Relaxed point defects in CsGaSe2 (C2/c)

Each is one defect in a periodic cell, named by the atoms that it adds and removes. Nearby atoms may have rearranged, and its site needn't be the most stable one. Unless it was free, the lattice is the bulk crystal's, which may come from another functional.

One Se vacancy (Cs12Ga12Se23, charge +2), relaxed in r2SCAN+rVV10:
47
Lattice="0 -12.4949 0 1.2426 -6.2475 -11.2642 11.344 -6.2475 -0.0054" pbc="T T T"
Se 9.902 -17.343 -10.757
Se 6.236 -11.217 -10.654
Cs 11.93 -20.34 -9.856
Ga 8.101 -18.74 -9.933
Cs 7.931 -14.326 -9.792
Ga 11.611 -12.91 -9.775
Ga 4.389 -12.526 -9.813
Cs 4.583 -8.126 -9.794
Se 6.24 -17.454 -9.059
Se 10.326 -11.113 -9.093
Se 2.6 -11.121 -8.973
Se 8.656 -20.077 -8.003
Se 1.322 -7.54 -7.92
Se 4.888 -13.809 -7.827
Ga 6.865 -18.712 -7.085
Cs 10.669 -16.982 -7.083
Ga 3.121 -12.402 -6.999
Ga 10.842 -12.357 -7.005
Cs 6.9 -10.75 -7.034
Cs 3.211 -16.908 -6.865
Se 9.048 -13.754 -6.277
Se 1.316 -13.752 -6.092
Se 5.106 -7.581 -6.146
Se 7.46 -17.389 -5.155
Se 11.355 -11.11 -5.054
Se 3.697 -11.09 -5.031
Cs 9.312 -8.03 -4.451
Cs 5.773 -14.22 -4.278
Ga 9.513 -12.498 -4.251
Ga 1.947 -12.455 -4.19
Ga 5.691 -6.257 -4.21
Cs 1.936 -7.963 -4.137
Se 7.706 -11.135 -3.437
Se 11.399 -17.388 -3.254
Se 3.929 -4.874 -3.28
Se 9.992 -13.826 -2.296
Se 6.275 -7.558 -2.258
Se 2.461 -13.813 -2.159
Ga 0.43 -12.821 -1.72
Cs 8.049 -16.926 -1.467
Ga 8.193 -12.432 -1.458
Cs 4.56 -10.686 -1.488
Ga 4.452 -6.248 -1.366
Cs 0.686 -4.59 -1.389
Se 6.361 -13.781 -0.647
Se 10.076 -7.708 -0.579
Se 2.652 -7.636 -0.486

One Se vacancy (Cs12Ga12Se23, charge -2), relaxed in r2SCAN+rVV10:
47
Lattice="0 -12.4949 0 1.2426 -6.2475 -11.2642 11.344 -6.2475 -0.0054" pbc="T T T"
Se 9.993 -17.515 -10.686
Se 6.168 -11.213 -10.743
Cs 4.05 -7.904 -9.995
Cs 8.55 -14.199 -9.94
Ga 4.376 -12.592 -9.886
Cs 11.987 -20.625 -9.836
Ga 8.14 -18.835 -9.849
Ga 12.396 -12.022 -9.765
Se 6.346 -17.409 -9.058
Se 2.589 -11.2 -9.05
Se 10.004 -11.061 -8.906
Se 8.678 -20.075 -7.855
Se 4.904 -13.899 -7.933
Se 1.075 -7.655 -7.732
Ga 6.867 -18.701 -7.069
Cs 10.65 -16.972 -7.068
Ga 3.117 -12.497 -7.063
Ga 10.669 -12.453 -7.098
Cs 6.869 -10.743 -7.082
Cs 3.036 -17.027 -6.925
Se 1.287 -13.821 -6.26
Se 8.801 -13.794 -6.201
Se 5.066 -7.588 -6.245
Se 7.413 -17.439 -5.08
Se 3.694 -11.194 -5.138
Se 11.196 -11.171 -5.038
Ga 5.628 -6.34 -4.254
Cs 5.642 -14.272 -4.238
Ga 9.418 -12.558 -4.243
Ga 1.826 -12.536 -4.218
Cs 1.844 -8.059 -4.231
Cs 9.587 -7.963 -4.029
Se 11.37 -17.372 -3.593
Se 3.84 -4.98 -3.372
Se 7.64 -11.177 -3.329
Se 2.522 -13.929 -2.45
Se 9.965 -13.876 -2.272
Se 6.196 -7.64 -2.289
Cs 4.427 -10.814 -1.49
Cs 8.314 -17.098 -1.387
Ga 8.173 -12.527 -1.399
Ga 4.386 -6.282 -1.422
Cs 0.574 -4.385 -1.419
Ga 1.005 -11.96 -1.182
Se 2.566 -7.643 -0.584
Se 6.376 -13.903 -0.54
Se 10.477 -7.352 -0.433

One Se vacancy (Cs12Ga12Se23, charge +1, atomic moments summing to 0.5 μB), relaxed in r2SCAN+rVV10:
47
Lattice="0 -12.4949 0 1.2426 -6.2475 -11.2642 11.344 -6.2475 -0.0054" pbc="T T T"
Se 9.917 -17.382 -10.773
Se 6.211 -11.22 -10.65
Ga 11.919 -12.741 -10.092
Cs 11.93 -20.354 -9.866
Ga 8.122 -18.764 -9.932
Cs 8.061 -14.269 -9.821
Ga 4.383 -12.541 -9.776
Cs 4.551 -8.11 -9.803
Se 10.386 -11.126 -9.22
Se 6.288 -17.433 -9.06
Se 2.601 -11.149 -8.914
Se 1.326 -7.52 -8.067
Se 8.669 -20.069 -7.973
Se 4.898 -13.813 -7.788
Ga 10.861 -12.387 -7.179
Ga 6.875 -18.704 -7.081
Cs 10.706 -16.967 -7.065
Cs 6.913 -10.734 -7.033
Cs 3.186 -16.931 -6.912
Ga 3.111 -12.428 -6.922
Se 9.046 -13.751 -6.347
Se 5.101 -7.575 -6.168
Se 1.311 -13.763 -6.008
Se 11.328 -11.124 -5.179
Se 7.442 -17.388 -5.137
Se 3.659 -11.137 -4.947
Ga 9.521 -12.495 -4.328
Cs 9.397 -7.976 -4.338
Cs 5.723 -14.227 -4.238
Cs 1.895 -7.978 -4.186
Ga 5.666 -6.267 -4.218
Ga 1.876 -12.481 -4.036
Se 7.712 -11.137 -3.472
Se 3.893 -4.891 -3.295
Se 11.414 -17.387 -3.096
Se 9.988 -13.82 -2.355
Se 6.212 -7.581 -2.269
Se 2.4 -13.798 -2.037
Cs 8.072 -16.971 -1.476
Ga 8.199 -12.439 -1.494
Cs 4.517 -10.704 -1.448
Ga 4.414 -6.246 -1.364
Cs 0.661 -4.558 -1.429
Ga 0.43 -12.674 -1.293
Se 9.908 -7.841 -0.672
Se 6.387 -13.804 -0.65
Se 2.615 -7.619 -0.469

One Se vacancy (Cs12Ga12Se23, charge -1, atomic moments summing to 0.6 μB), relaxed in r2SCAN+rVV10:
47
Lattice="0 -12.4949 0 1.2426 -6.2475 -11.2642 11.344 -6.2475 -0.0054" pbc="T T T"
Se 9.984 -17.472 -10.713
Se 6.179 -11.221 -10.708
Ga 12.317 -12.363 -9.951
Cs 11.972 -20.513 -9.851
Ga 8.157 -18.812 -9.876
Cs 8.386 -14.215 -9.911
Cs 4.279 -8.008 -9.897
Ga 4.373 -12.578 -9.839
Se 6.352 -17.41 -9.054
Se 2.592 -11.188 -8.984
Se 10.248 -11.107 -9.049
Se 8.702 -20.061 -7.883
Se 4.908 -13.878 -7.882
Se 1.155 -7.655 -7.833
Ga 6.89 -18.692 -7.068
Ga 10.746 -12.452 -7.132
Cs 6.938 -10.74 -7.075
Cs 3.035 -17.02 -7.017
Cs 10.697 -16.962 -7.011
Ga 3.13 -12.477 -7
Se 8.875 -13.776 -6.266
Se 5.087 -7.57 -6.229
Se 1.324 -13.813 -6.138
Se 7.418 -17.404 -5.091
Se 3.702 -11.169 -5.067
Se 11.217 -11.147 -5.107
Ga 9.432 -12.529 -4.282
Cs 1.865 -8.008 -4.259
Cs 5.632 -14.247 -4.206
Ga 5.627 -6.297 -4.247
Ga 1.858 -12.496 -4.138
Cs 9.513 -7.942 -4.136
Se 11.424 -17.341 -3.405
Se 7.643 -11.16 -3.379
Se 3.836 -4.936 -3.359
Se 9.965 -13.855 -2.319
Se 6.159 -7.621 -2.295
Se 2.461 -13.813 -2.237
Cs 8.236 -17.072 -1.416
Ga 8.185 -12.489 -1.435
Cs 4.377 -10.772 -1.443
Ga 4.371 -6.259 -1.409
Cs 0.586 -4.429 -1.448
Ga 0.727 -12.231 -1.144
Se 6.393 -13.873 -0.57
Se 10.193 -7.586 -0.572
Se 2.554 -7.615 -0.547

One Ga vacancy (Cs12Ga11Se24, charge -3), relaxed in r2SCAN+rVV10:
47
Lattice="0 -12.4949 0 1.2426 -6.2475 -11.2642 11.344 -6.2475 -0.0054" pbc="T T T"
Se 2.537 -17.228 -10.902
Se 10.041 -17.486 -10.713
Se 6.165 -11.092 -10.708
Cs 11.967 -20.609 -9.86
Ga 8.178 -18.761 -9.853
Cs 8.655 -14.131 -9.898
Ga 4.4 -12.524 -9.868
Cs 3.946 -7.876 -9.823
Se 6.436 -17.305 -9.009
Se 2.56 -11.222 -8.998
Se 10.045 -10.977 -8.811
Se 8.711 -20.006 -7.862
Se 4.93 -13.87 -7.932
Se 1.118 -7.773 -7.63
Cs 2.865 -17.097 -7.314
Ga 10.762 -12.486 -7.189
Cs 6.942 -10.721 -7.081
Ga 6.935 -18.606 -7.038
Cs 10.683 -16.977 -6.954
Ga 3.151 -12.496 -7.03
Se 1.374 -13.869 -6.166
Se 8.809 -13.805 -6.221
Se 5.125 -7.498 -6.22
Se 3.716 -11.193 -5.082
Se 7.488 -17.373 -5.029
Se 11.257 -11.217 -5.028
Ga 9.435 -12.555 -4.295
Cs 9.457 -8.021 -4.295
Cs 5.678 -14.247 -4.224
Ga 1.897 -12.555 -4.164
Cs 1.888 -8.025 -4.176
Ga 5.661 -6.232 -4.234
Se 11.439 -17.444 -3.423
Se 7.634 -11.175 -3.365
Se 3.852 -4.86 -3.421
Se 9.942 -13.886 -2.303
Se 6.19 -7.52 -2.26
Se 2.516 -13.812 -2.241
Cs 0.634 -4.479 -1.501
Ga 8.186 -12.494 -1.424
Cs 4.38 -10.719 -1.381
Ga 4.397 -6.118 -1.425
Ga 0.569 -12.482 -1.263
Cs 8.444 -17.099 -1.139
Se 10.197 -7.755 -0.843
Se 2.603 -7.496 -0.604
Se 6.384 -13.843 -0.529

One Ga vacancy (Cs12Ga11Se24, charge -2, atomic moments summing to 0.6 μB), relaxed in r2SCAN+rVV10:
47
Lattice="0 -12.4949 0 1.2426 -6.2475 -11.2642 11.344 -6.2475 -0.0054" pbc="T T T"
Se 9.97 -17.431 -10.785
Se 1.941 -17.351 -10.697
Se 6.228 -11.143 -10.684
Cs 11.974 -20.365 -9.855
Ga 8.147 -18.755 -9.927
Cs 8.6 -14.12 -9.926
Ga 4.443 -12.523 -9.792
Cs 4.004 -7.852 -9.798
Se 6.395 -17.339 -9.026
Se 10.635 -11.089 -9.018
Se 2.659 -11.159 -8.914
Se 8.719 -20.029 -7.957
Se 4.97 -13.85 -7.848
Se 1.3 -7.884 -7.517
Cs 2.95 -17.067 -7.185
Ga 10.959 -12.585 -7.177
Ga 6.928 -18.658 -7.07
Cs 6.988 -10.697 -7.121
Cs 10.678 -16.97 -6.934
Ga 3.193 -12.464 -6.948
Se 8.872 -13.708 -6.367
Se 5.144 -7.542 -6.215
Se 1.408 -13.834 -6.088
Se 7.476 -17.399 -5.072
Se 11.27 -11.184 -5.105
Se 3.747 -11.188 -4.977
Ga 9.434 -12.509 -4.364
Cs 9.439 -8.019 -4.408
Cs 5.699 -14.259 -4.226
Ga 5.659 -6.261 -4.233
Ga 1.9 -12.515 -4.093
Cs 1.924 -8.018 -4.077
Se 7.619 -11.151 -3.462
Se 3.877 -4.874 -3.364
Se 11.439 -17.4 -3.348
Se 9.899 -13.86 -2.384
Se 6.148 -7.59 -2.277
Se 2.439 -13.738 -2.099
Ga 8.152 -12.452 -1.502
Cs 0.626 -4.474 -1.521
Ga 4.407 -6.176 -1.39
Cs 8.357 -17.077 -1.271
Ga 0.365 -12.583 -1.286
Cs 4.266 -10.702 -1.315
Se 10.002 -7.861 -0.98
Se 6.342 -13.805 -0.614
Se 2.586 -7.511 -0.51

One interstitial Se atom (Cs12Ga12Se25, charge -2), relaxed in r2SCAN+rVV10:
49
Lattice="0 -12.4949 0 1.2426 -6.2475 -11.2642 11.344 -6.2475 -0.0054" pbc="T T T"
Se 6.185 -11.193 -10.777
Se 2.593 -17.522 -10.703
Se 9.864 -17.252 -10.546
Cs 8.209 -14.147 -10.019
Ga 4.414 -12.583 -9.869
Ga 12.008 -12.499 -9.878
Cs 4.458 -8.003 -9.903
Ga 8.141 -18.75 -9.821
Cs 12.087 -20.368 -9.67
Se 10.374 -10.902 -9.17
Se 6.284 -17.43 -8.987
Se 2.705 -11.124 -8.922
Se 4.808 -13.988 -7.955
Se 8.602 -20.142 -7.886
Se 0.902 -7.585 -7.899
Cs 6.441 -10.473 -7.284
Ga 6.768 -18.796 -7.058
Cs 10.615 -17.009 -7.07
Ga 10.475 -12.271 -7.149
Cs 2.906 -17.068 -7.014
Ga 3.145 -12.541 -7.004
Se 8.333 -13.085 -6.815
Se 4.828 -7.553 -6.264
Se 1.309 -13.867 -6.147
Se 7.418 -17.639 -5.073
Se 3.753 -11.286 -5.039
Se 11.208 -11.325 -5.043
Se 9.502 -15.178 -4.407
Cs 5.925 -14.387 -4.395
Ga 5.564 -6.406 -4.267
Ga 9.454 -12.869 -4.24
Ga 1.982 -12.671 -4.162
Cs 9.439 -8.168 -4.205
Cs 1.697 -8.108 -4.133
Se 7.715 -11.358 -3.357
Se 3.838 -4.969 -3.381
Se 11.536 -17.595 -3.315
Se 6.193 -7.678 -2.311
Se 2.649 -13.948 -2.229
Se 10.409 -13.417 -1.661
Cs 8.483 -16.782 -1.451
Ga 0.797 -12.609 -1.374
Cs 4.541 -10.835 -1.448
Ga 4.416 -6.284 -1.45
Ga 8.367 -12.377 -1.282
Cs 0.868 -4.362 -1.261
Se 10.25 -7.617 -0.56
Se 6.513 -13.818 -0.527
Se 2.668 -7.667 -0.54

One interstitial Se atom (Cs12Ga12Se25, charge -1, atomic moments summing to 0.6 μB), relaxed in r2SCAN+rVV10:
49
Lattice="0 -12.4949 0 1.2426 -6.2475 -11.2642 11.344 -6.2475 -0.0054" pbc="T T T"
Se 6.161 -11.148 -10.775
Se 2.479 -17.454 -10.678
Se 9.905 -17.307 -10.515
Cs 8.072 -14.261 -10.234
Ga 4.401 -12.55 -9.863
Ga 11.965 -12.534 -9.855
Cs 4.395 -8.016 -9.859
Ga 8.141 -18.783 -9.815
Cs 12.023 -20.495 -9.614
Se 10.207 -11.089 -9.101
Se 6.269 -17.476 -9.024
Se 2.634 -11.147 -8.96
Se 8.642 -20.146 -7.885
Se 4.854 -13.906 -7.923
Se 1.064 -7.622 -7.9
Ga 6.793 -18.814 -7.085
Cs 10.607 -16.969 -7.064
Ga 10.488 -12.541 -7.149
Cs 6.824 -10.717 -7.096
Cs 3.011 -17.053 -7.02
Se 8.478 -13.747 -6.964
Ga 3.145 -12.48 -7.013
Se 4.944 -7.659 -6.264
Se 1.329 -13.823 -6.128
Se 11.148 -11.294 -5.163
Se 7.369 -17.549 -5.139
Se 3.738 -11.189 -5.058
Se 9.403 -14.894 -4.527
Cs 5.81 -14.274 -4.31
Ga 5.551 -6.373 -4.313
Ga 1.955 -12.556 -4.179
Cs 1.798 -8.064 -4.211
Cs 9.458 -8.056 -4.227
Ga 9.687 -12.682 -3.865
Se 3.809 -4.96 -3.411
Se 11.493 -17.477 -3.323
Se 7.786 -11.272 -3.294
Se 6.184 -7.626 -2.369
Se 2.576 -13.83 -2.231
Se 10.431 -13.436 -1.635
Cs 8.365 -16.863 -1.501
Ga 4.407 -6.245 -1.455
Ga 0.719 -12.511 -1.372
Cs 4.503 -10.806 -1.427
Cs 0.88 -4.324 -1.251
Ga 8.325 -12.388 -1.225
Se 10.215 -7.594 -0.576
Se 6.509 -13.844 -0.542
Se 2.688 -7.659 -0.536

One interstitial Cs atom (Cs13Ga12Se24, charge +1), loosely relaxed in r2SCAN+rVV10:
49
Lattice="0 -12.4949 0 1.2426 -6.2475 -11.2642 11.344 -6.2475 -0.0054" pbc="T T T"
Se 9.899 -17.445 -10.819
Se 6.33 -11.2 -10.623
Se 2.6 -17.651 -10.547
Cs 12.193 -20.606 -10.153
Ga 8.091 -18.822 -9.952
Cs 8.264 -14.237 -9.826
Ga 4.516 -12.581 -9.826
Ga 11.99 -12.575 -9.752
Cs 4.509 -8.078 -9.794
Se 10.319 -10.977 -9.057
Se 6.406 -17.353 -9.038
Se 2.741 -11.193 -8.959
Se 8.579 -20.209 -8.031
Se 4.945 -13.939 -7.889
Cs 10.925 -17.642 -7.69
Se 0.924 -7.609 -7.702
Ga 6.963 -18.661 -7.106
Cs 6.462 -10.502 -7.086
Cs 3.116 -17.012 -7.033
Ga 3.163 -12.579 -7.002
Ga 10.621 -12.194 -7.028
Se 8.487 -13.128 -6.365
Se 5.106 -7.39 -6.169
Se 1.373 -13.96 -6.136
Se 7.62 -17.4 -5.14
Cs 10.47 -15.446 -5.133
Se 3.593 -11.246 -5.029
Se 11.282 -11.088 -4.984
Cs 5.741 -14.188 -4.262
Ga 9.253 -12.16 -4.272
Cs 9.476 -7.965 -4.179
Ga 5.775 -6.165 -4.198
Ga 1.908 -12.719 -4.125
Cs 2.337 -7.841 -4.102
Se 7.471 -10.892 -3.335
Se 4.051 -4.738 -3.305
Se 11.572 -17.602 -3.048
Se 9.775 -13.693 -2.418
Se 6.251 -7.537 -2.273
Se 2.504 -14.071 -2.212
Ga 7.979 -12.373 -1.507
Cs 4.277 -10.744 -1.408
Ga 4.519 -6.117 -1.379
Cs 0.597 -4.574 -1.352
Cs 8.203 -17.008 -1.317
Ga 0.766 -12.753 -1.196
Se 6.252 -13.812 -0.666
Se 2.703 -7.52 -0.582
Se 10.215 -7.728 -0.374

One interstitial Ga atom (Cs12Ga13Se24, charge +3), relaxed in r2SCAN+rVV10:
49
Lattice="0 -12.4949 0 1.2426 -6.2475 -11.2642 11.344 -6.2475 -0.0054" pbc="T T T"
Se 9.986 -17.583 -11.007
Se 2.29 -17.336 -10.718
Se 6.164 -11.151 -10.655
Ga 8.174 -18.82 -9.953
Cs 12.007 -20.518 -9.865
Cs 8.137 -14.264 -9.863
Ga 4.39 -12.569 -9.868
Cs 4.402 -7.969 -9.851
Ga 11.962 -12.571 -9.779
Se 2.626 -11.143 -9.065
Se 6.515 -17.328 -8.998
Se 10.16 -11.324 -8.717
Se 8.82 -20.064 -7.972
Se 4.957 -13.833 -7.896
Se 1.394 -7.634 -7.874
Cs 10.897 -17.046 -7.517
Ga 7.124 -18.629 -7.106
Cs 3.247 -16.926 -7.056
Ga 3.147 -12.447 -7.118
Cs 6.822 -10.676 -7.124
Ga 11.011 -12.592 -6.899
Se 1.298 -13.807 -6.295
Se 9.16 -14.163 -6.063
Se 5.39 -7.391 -6.072
Se 3.62 -11.086 -5.165
Se 7.567 -17.223 -4.973
Se 11.354 -11.283 -4.914
Ga 1.818 -12.452 -4.427
Cs 5.44 -14.209 -4.285
Ga 9.454 -15.816 -4.229
Ga 9.448 -12.503 -4.23
Cs 2.149 -7.96 -4.196
Cs 9.462 -8.019 -4.23
Ga 5.74 -6.207 -4.034
Se 11.366 -17.192 -3.483
Se 7.546 -11.273 -3.548
Se 3.959 -4.818 -3.287
Se 9.728 -14.163 -2.397
Se 2.162 -13.645 -2.391
Se 6.243 -7.573 -2.17
Ga 7.878 -12.588 -1.566
Ga 0.436 -12.377 -1.353
Cs 4.287 -10.677 -1.404
Ga 4.405 -6.199 -1.344
Cs 0.727 -4.418 -1.333
Cs 7.981 -17.04 -0.953
Se 6.142 -13.869 -0.594
Se 2.578 -7.573 -0.582
Se 10.067 -7.551 -0.504

Se in place of one Cs atom (Cs11Ga12Se25, charge +1), loosely relaxed in r2SCAN+rVV10:
48
Lattice="0 -12.4949 0 1.2426 -6.2475 -11.2642 11.344 -6.2475 -0.0054" pbc="T T T"
Se 2.497 -17.468 -10.743
Se 5.872 -11.205 -10.714
Se 10.257 -17.665 -10.562
Ga 4.225 -12.829 -9.998
Cs 8.27 -14.177 -9.914
Ga 11.988 -12.49 -9.88
Ga 8.193 -18.855 -9.833
Cs 4.302 -8.007 -9.815
Se 2.308 -11.455 -9.119
Se 6.531 -17.357 -9.011
Se 10.265 -11.026 -9.03
Se 11.484 -18.994 -8.792
Se 4.907 -13.924 -7.969
Se 1.067 -7.581 -7.898
Se 8.908 -20.032 -7.849
Cs 6.904 -10.647 -7.196
Cs 3.057 -17.006 -7.142
Ga 3.14 -12.608 -7.076
Ga 10.655 -12.35 -7.072
Ga 7.074 -18.574 -6.99
Cs 10.584 -16.609 -6.598
Se 1.219 -13.853 -6.315
Se 8.721 -13.57 -6.241
Se 5.298 -7.526 -6.234
Se 3.66 -11.203 -5.225
Se 11.24 -11.124 -5.073
Se 7.519 -17.341 -4.987
Ga 1.827 -12.513 -4.298
Cs 1.998 -7.979 -4.349
Cs 5.699 -14.206 -4.183
Ga 9.441 -12.475 -4.204
Cs 9.428 -7.985 -4.154
Ga 5.713 -6.252 -4.209
Se 3.874 -4.917 -3.439
Se 11.5 -17.383 -3.311
Se 7.748 -11.123 -3.096
Se 10.045 -13.967 -2.39
Se 2.425 -13.911 -2.426
Se 6.192 -7.559 -2.237
Cs 4.397 -10.829 -1.491
Ga 4.305 -6.259 -1.472
Cs 0.667 -4.574 -1.504
Ga 8.335 -12.7 -1.368
Ga 0.702 -12.533 -1.403
Cs 8.26 -17.01 -1.288
Se 2.522 -7.737 -0.738
Se 6.418 -13.894 -0.493
Se 10.248 -7.649 -0.531

Se in place of one Cs atom (Cs11Ga12Se25, charge -1), relaxed in r2SCAN+rVV10:
48
Lattice="0 -12.4949 0 1.2426 -6.2475 -11.2642 11.344 -6.2475 -0.0054" pbc="T T T"
Se 9.808 -17.269 -10.778
Se 2.362 -17.481 -10.638
Se 6.231 -11.095 -10.633
Se 1.311 -15.412 -10.472
Ga 8.08 -18.72 -9.926
Cs 8.014 -14.223 -9.815
Ga 11.874 -12.745 -9.791
Ga 4.397 -12.503 -9.843
Cs 4.469 -8.016 -9.797
Se 6.236 -17.396 -9.044
Se 2.625 -11.112 -8.981
Se 10.128 -11.365 -8.934
Se 8.589 -20.075 -8.004
Se 4.944 -13.761 -7.84
Se 1.187 -7.742 -7.833
Cs 10.695 -17.137 -7.216
Cs 2.895 -16.805 -7.194
Ga 6.844 -18.677 -7.079
Ga 10.705 -12.623 -6.99
Ga 3.123 -12.405 -7.017
Cs 6.959 -10.744 -7.014
Se 8.914 -13.964 -6.12
Se 1.33 -13.746 -6.115
Se 5.067 -7.525 -6.143
Se 7.488 -17.365 -5.155
Se 11.232 -11.2 -5.1
Se 3.687 -11.096 -5.04
Cs 5.664 -14.235 -4.255
Cs 9.434 -7.966 -4.307
Ga 1.896 -12.46 -4.172
Ga 9.425 -12.547 -4.223
Cs 1.888 -7.939 -4.159
Ga 5.699 -6.187 -4.222
Se 7.627 -11.12 -3.449
Se 3.901 -4.823 -3.36
Se 11.401 -17.349 -3.336
Se 2.427 -13.764 -2.188
Se 9.99 -13.736 -2.233
Se 6.378 -7.401 -2.244
Cs 4.508 -10.605 -1.482
Ga 0.533 -12.486 -1.447
Ga 8.156 -12.394 -1.446
Ga 4.516 -6.102 -1.389
Cs 0.614 -4.575 -1.292
Cs 8.346 -16.761 -1.122
Se 6.296 -13.729 -0.658
Se 10.137 -7.656 -0.582
Se 2.764 -7.52 -0.585

Se in place of one Cs atom (Cs11Ga12Se25, charge -2, atomic moments summing to 0.6 μB), loosely relaxed in r2SCAN+rVV10:
48
Lattice="0 -12.4949 0 1.2426 -6.2475 -11.2642 11.344 -6.2475 -0.0054" pbc="T T T"
Se 2.212 -17.338 -10.751
Se 9.837 -17.253 -10.774
Se 6.158 -11.124 -10.729
Ga 8.168 -18.757 -9.905
Cs 7.986 -14.26 -9.921
Ga 11.872 -12.595 -9.864
Ga 4.352 -12.545 -9.85
Cs 4.411 -7.942 -9.879
Se 1.109 -14.622 -9.705
Se 6.307 -17.43 -9.049
Se 9.977 -11.415 -8.964
Se 2.753 -11.009 -8.905
Se 8.672 -20.092 -7.973
Se 5.008 -13.766 -7.855
Se 1.192 -7.629 -7.907
Cs 10.793 -17.135 -7.26
Cs 2.941 -16.751 -7.327
Ga 6.881 -18.736 -7.089
Cs 6.901 -10.741 -7.054
Ga 10.673 -12.605 -7.03
Ga 3.149 -12.456 -7.034
Se 1.341 -13.784 -6.188
Se 5.071 -7.586 -6.209
Se 8.93 -13.992 -6.109
Se 7.472 -17.429 -5.138
Se 11.223 -11.187 -5.143
Se 3.713 -11.172 -5.028
Cs 5.661 -14.29 -4.251
Ga 5.669 -6.271 -4.261
Ga 1.898 -12.548 -4.207
Ga 9.448 -12.55 -4.228
Cs 1.88 -7.984 -4.235
Cs 9.455 -7.976 -4.229
Se 11.431 -17.425 -3.365
Se 7.622 -11.154 -3.443
Se 3.86 -4.917 -3.422
Se 6.292 -7.52 -2.293
Se 2.434 -13.874 -2.242
Se 10.066 -13.689 -2.22
Ga 0.596 -12.52 -1.402
Ga 8.203 -12.388 -1.433
Cs 4.392 -10.69 -1.446
Ga 4.44 -6.198 -1.432
Cs 0.62 -4.607 -1.152
Cs 8.582 -16.623 -0.975
Se 6.355 -13.745 -0.642
Se 10.126 -7.653 -0.582
Se 2.666 -7.579 -0.56

Se in place of one Ga atom (Cs12Ga11Se25, charge +3), loosely relaxed in r2SCAN+rVV10:
48
Lattice="0 -12.4949 0 1.2426 -6.2475 -11.2642 11.344 -6.2475 -0.0054" pbc="T T T"
Se 3.21 -16.087 -11.093
Se 9.817 -17.476 -10.713
Se 6.158 -11.428 -10.597
Ga 8.049 -18.922 -9.878
Ga 4.236 -12.628 -9.825
Cs 4.515 -8.244 -9.829
Cs 11.705 -20.477 -9.701
Cs 8.059 -14.445 -9.634
Se 12.09 -12.04 -9.633
Se 6.195 -17.607 -9.042
Se 2.456 -11.252 -9.018
Se 9.908 -11.195 -8.973
Se 0.936 -7.568 -8.096
Se 4.696 -14.046 -7.974
Se 8.545 -20.259 -7.925
Cs 10.5 -17.139 -7.151
Ga 6.781 -18.848 -7.059
Ga 2.998 -12.582 -7.048
Ga 10.513 -12.486 -6.962
Cs 3.136 -17.086 -6.858
Cs 6.744 -10.911 -6.885
Se 8.899 -13.98 -6.098
Se 1.176 -13.894 -6.123
Se 5.037 -7.731 -6.113
Se 7.329 -17.485 -5.129
Se 3.613 -11.257 -5.122
Se 11.255 -11.226 -5.102
Cs 1.9 -8.006 -4.442
Ga 1.694 -12.438 -4.315
Cs 9.391 -8.057 -4.324
Cs 5.586 -14.345 -4.211
Ga 5.639 -6.419 -4.194
Ga 9.537 -12.673 -4.15
Se 11.31 -17.137 -3.585
Se 7.77 -11.281 -3.36
Se 3.821 -5.11 -3.178
Se 10.112 -13.899 -2.166
Se 2.406 -13.36 -2.152
Se 6.417 -7.645 -2.214
Ga 1.131 -11.265 -1.579
Cs 8.226 -17.035 -1.517
Cs 4.942 -10.78 -1.494
Ga 8.217 -12.621 -1.389
Cs 0.396 -4.391 -1.398
Ga 4.633 -6.38 -1.345
Se 2.389 -7.635 -0.713
Se 6.419 -14.02 -0.585
Se 0.217 -0.696 -0.471

Se in place of one Ga atom (Cs12Ga11Se25, charge +1), relaxed in r2SCAN+rVV10:
48
Lattice="0 -12.4949 0 1.2426 -6.2475 -11.2642 11.344 -6.2475 -0.0054" pbc="T T T"
Se 2.374 -17.278 -10.852
Se 9.95 -17.397 -10.705
Se 6.261 -11.204 -10.668
Cs 11.97 -20.384 -9.859
Ga 8.145 -18.79 -9.888
Se 11.976 -12.527 -9.86
Cs 4.485 -8.031 -9.91
Cs 8.111 -14.282 -9.808
Ga 4.435 -12.539 -9.82
Se 6.333 -17.439 -9.032
Se 2.647 -11.13 -8.992
Se 10.229 -11.049 -8.882
Se 8.66 -20.143 -7.957
Se 4.924 -13.858 -7.859
Se 1.213 -7.593 -7.725
Ga 6.863 -18.756 -7.075
Cs 10.649 -17.01 -7.071
Cs 3.181 -16.958 -6.951
Ga 3.133 -12.461 -7.037
Cs 6.791 -10.757 -6.969
Ga 10.737 -12.453 -6.922
Se 1.306 -13.82 -6.222
Se 8.911 -13.798 -6.184
Se 5.056 -7.587 -6.177
Se 7.44 -17.431 -5.143
Se 3.654 -11.161 -5.066
Se 11.315 -11.174 -5
Cs 9.425 -8.024 -4.371
Ga 1.852 -12.532 -4.264
Cs 5.67 -14.24 -4.223
Ga 9.471 -12.529 -4.188
Ga 5.663 -6.297 -4.222
Cs 1.927 -8.023 -4.08
Se 11.366 -17.402 -3.461
Se 7.689 -11.14 -3.365
Se 3.901 -4.916 -3.298
Se 2.381 -13.822 -2.274
Se 6.257 -7.604 -2.276
Se 10.009 -13.833 -2.238
Cs 8.121 -16.949 -1.504
Ga 0.589 -12.434 -1.531
Cs 4.514 -10.755 -1.472
Ga 8.202 -12.458 -1.406
Ga 4.47 -6.252 -1.371
Cs 0.653 -4.515 -1.373
Se 10.088 -7.545 -0.721
Se 6.393 -13.837 -0.596
Se 2.66 -7.622 -0.5
